Relaxed structures: Fd-3m MgCu2(110) on Pm-3m BaSnO3(110)

3 cells of MgCu2(110) on 4 of BaSnO3(110), with [1-1-2] along [001]; the film is strained by −3.0% and −3.0% in the plane and +2.7% along its normal. The learned potential PET-MAD placed the film on the substrate, for up to three pairs of terminations. DFT then relaxed up to 6 Å on each side of the interface, with the rest of the substrate held and the rest of the film rigid, and the same atoms of each slab alone.

The strained slab of Fd-3m MgCu2(110) alone (60 Cu and 30 Mg atoms), relaxed in r2SCAN+rVV10:
90
Lattice="8.2465 0 0 0 11.6624 0 0 0 25.6" pbc="T T F"
Cu 7.968 2.377 6.706
Cu 2.47 6.265 6.705
Cu 5.219 10.153 6.706
Mg 1.77 0.929 7.732
Mg 4.519 4.817 7.732
Mg 7.268 8.704 7.732
Mg 7.16 0.032 7.787
Cu 4.431 0.514 7.842
Cu 5.791 2.441 7.837
Mg 1.663 3.919 7.787
Cu 7.18 4.401 7.842
Cu 0.293 6.329 7.837
Mg 4.412 7.807 7.786
Cu 1.682 8.289 7.842
Cu 3.042 10.216 7.837
Cu 7.882 2.435 9.043
Cu 3.697 2.478 8.954
Cu 2.385 6.322 9.043
Cu 6.446 6.365 8.954
Cu 5.134 10.21 9.043
Cu 0.949 10.253 8.954
Mg 3.038 0.029 10.303
Cu 0.319 0.497 10.307
Mg 5.815 0.984 10.325
Cu 1.688 2.438 10.315
Mg 5.787 3.916 10.303
Cu 3.068 4.384 10.307
Mg 0.317 4.872 10.325
Cu 4.437 6.325 10.315
Mg 0.29 7.804 10.303
Cu 5.817 8.272 10.307
Mg 3.066 8.759 10.324
Cu 7.186 10.213 10.315
Cu 3.76 2.436 11.52
Cu 7.861 2.447 11.529
Cu 2.364 6.335 11.529
Cu 6.509 6.323 11.52
Cu 1.011 10.211 11.52
Cu 5.112 10.222 11.529
Mg 7.173 0.021 12.8
Cu 4.434 0.499 12.8
Mg 1.698 0.976 12.801
Cu 5.81 2.442 12.802
Mg 1.675 3.909 12.8
Cu 7.183 4.386 12.8
Mg 4.447 4.864 12.801
Cu 0.313 6.329 12.802
Mg 4.424 7.796 12.8
Cu 1.685 8.274 12.8
Mg 7.195 8.751 12.801
Cu 3.062 10.217 12.802
Cu 3.748 2.442 14.05
Cu 7.88 2.437 14.032
Cu 2.383 6.324 14.032
Cu 6.497 6.33 14.05
Cu 1 10.217 14.05
Cu 5.131 10.212 14.032
Mg 3.043 0.024 15.272
Cu 0.315 0.493 15.284
Mg 5.81 0.983 15.255
Cu 1.693 2.439 15.284
Mg 5.792 3.912 15.272
Cu 3.063 4.381 15.284
Mg 0.313 4.87 15.255
Cu 4.442 6.327 15.284
Mg 0.294 7.799 15.272
Cu 5.812 8.268 15.284
Mg 3.062 8.758 15.255
Cu 7.191 10.214 15.284
Cu 7.865 2.447 16.498
Cu 2.367 6.334 16.498
Cu 5.116 10.222 16.498
Cu 3.721 2.461 16.595
Cu 6.47 6.348 16.595
Cu 0.972 10.236 16.595
Cu 4.429 0.507 17.741
Cu 5.799 2.442 17.741
Cu 7.178 4.395 17.741
Cu 0.301 6.329 17.741
Cu 1.68 8.282 17.741
Cu 3.05 10.217 17.741
Mg 7.147 0.036 17.772
Mg 1.752 0.934 17.788
Mg 1.649 3.924 17.772
Mg 4.501 4.822 17.788
Mg 4.398 7.811 17.772
Mg 7.25 8.709 17.788
Cu 7.978 2.363 18.854
Cu 2.48 6.25 18.854
Cu 5.229 10.138 18.854
